Relaxed structures: In0.5625Ga0.4375As0.125P0.875/In0.125Al0.6875Ga0.1875As0.875P0.125 on GaAs(001)

Each layer is strained to the substrate's lattice, and an alloy is one quasirandom cell.

Bulk In0.125Al0.6875Ga0.1875As0.875P0.125, strained in its (001) plane (11 Al, 14 As, 3 Ga, 2 In and 2 P atoms), relaxed in r2SCAN+rVV10:
32
Lattice="7.9917 0 0 0 7.9917 0 0 0 11.4492" pbc="T T T"
Al 4.01 4.014 0.744
Al 7.978 4.005 0.749
Ga 4.048 7.974 0.776
Al 7.937 7.976 0.787
As 1.993 3.985 2.137
As 2.003 0.012 2.159
P 5.989 0 2.178
As 6 4.003 2.16
Al 6.005 6.029 3.512
Al 2.029 2.012 3.595
Al 5.968 1.974 3.554
Ga 1.984 5.984 3.551
P 4.009 2.088 4.91
As 4.017 5.905 4.893
As 7.985 1.99 4.993
As 7.966 6 4.972
In 4.016 0.026 6.381
Al 4.018 3.967 6.365
Al 7.968 4.007 6.406
Al 7.973 7.978 6.413
As 2.008 4.082 7.772
As 6.084 0.005 7.948
As 5.982 3.987 7.858
As 1.911 7.905 7.86
In 1.983 2.013 9.34
Al 6.007 2.013 9.328
Ga 1.993 5.983 9.327
Al 6.002 5.976 9.314
As 4.006 5.997 10.747
As 4.095 1.995 10.832
As 7.983 5.988 10.768
As 7.887 1.995 10.858

A superlattice of the two layers (17 Al, 23 As, 14 Ga, 17 In and 25 P atoms), relaxed in r2SCAN:
96
Lattice="7.9917 0 0 0 7.9917 0 0 0 34.4979" pbc="T T T"
In 3.984 3.927 0.623
In 7.983 0.015 0.71
In 4.006 0.055 0.667
Ga 0.012 3.956 0.67
P 6.08 3.979 2.03
P 1.917 3.892 2.104
P 5.979 0.002 2.219
As 2.013 0.104 2.316
In 5.993 5.922 3.644
Ga 1.984 2.115 3.674
In 6.008 2.058 3.664
In 2.002 5.885 3.672
P 0.107 2.112 5.098
P 3.89 2.123 5.082
P 4.004 5.881 5.205
P 7.987 5.881 5.183
In 0.04 0.021 6.53
Ga 0.03 3.974 6.548
In 3.953 0.041 6.567
Ga 3.967 3.962 6.564
P 6.007 3.896 7.824
P 1.987 3.999 7.933
P 6.018 0.097 8.026
P 1.97 7.977 8.138
Ga 1.939 2.051 9.323
Ga 6.061 2.064 9.306
Ga 1.98 5.93 9.373
In 6.017 5.925 9.359
As 4.004 2.045 10.622
P 0.002 2.124 10.709
P 3.891 5.95 10.735
P 0.11 5.86 10.824
In 0.005 0.03 12.152
Ga 0.045 3.955 12.243
In 3.988 7.99 12.192
In 3.954 3.995 12.309
P 6.111 4.004 13.622
P 6.003 7.982 13.675
As 1.984 0.111 13.813
P 1.885 3.891 13.775
In 6.008 2.011 15.169
In 1.962 5.957 15.25
In 6.029 5.982 15.19
Ga 1.974 2.045 15.268
P 3.92 2.023 16.64
P 0.067 1.995 16.677
P 4.013 5.992 16.727
P 7.97 6.013 16.802
Ga 4.009 0.028 17.999
Al 7.962 0.042 18.049
Al 0.003 3.971 17.997
Al 3.986 3.988 17.994
As 2.005 0.03 19.435
P 5.974 0.051 19.385
As 1.989 3.983 19.407
As 5.996 3.961 19.378
Al 6.002 6.034 20.687
Al 5.96 1.976 20.81
Ga 1.984 5.99 20.801
Al 2.031 2.022 20.864
As 4.035 5.91 22.113
As 7.978 1.993 22.243
P 4.01 2.091 22.169
As 7.945 6.007 22.189
In 4.023 0.02 23.622
Al 4.023 3.98 23.599
Al 7.961 4.018 23.636
Al 7.966 7.975 23.646
As 2.007 4.09 24.997
As 5.981 3.991 25.093
As 1.907 7.904 25.089
As 6.088 0.006 25.188
Al 6.004 5.975 26.546
In 1.983 2.018 26.569
Al 6.008 2.016 26.562
Ga 1.992 5.984 26.556
As 4.007 5.999 27.97
As 7.982 5.977 27.994
As 4.098 1.987 28.067
As 7.885 2.005 28.091
Al 4.015 4.018 29.411
Al 7.976 4.01 29.445
Al 7.932 7.968 29.443
Ga 4.054 7.962 29.465
As 1.982 0 30.815
As 2.01 3.984 30.808
As 5.985 4.017 30.849
P 6.012 7.967 30.861
Al 2.031 1.997 32.243
Al 5.972 1.965 32.204
Ga 1.983 5.984 32.219
Al 6.014 6.022 32.241
P 4.011 1.973 33.523
As 7.987 2.065 33.616
As 3.989 6.005 33.585
As 0.014 5.908 33.679
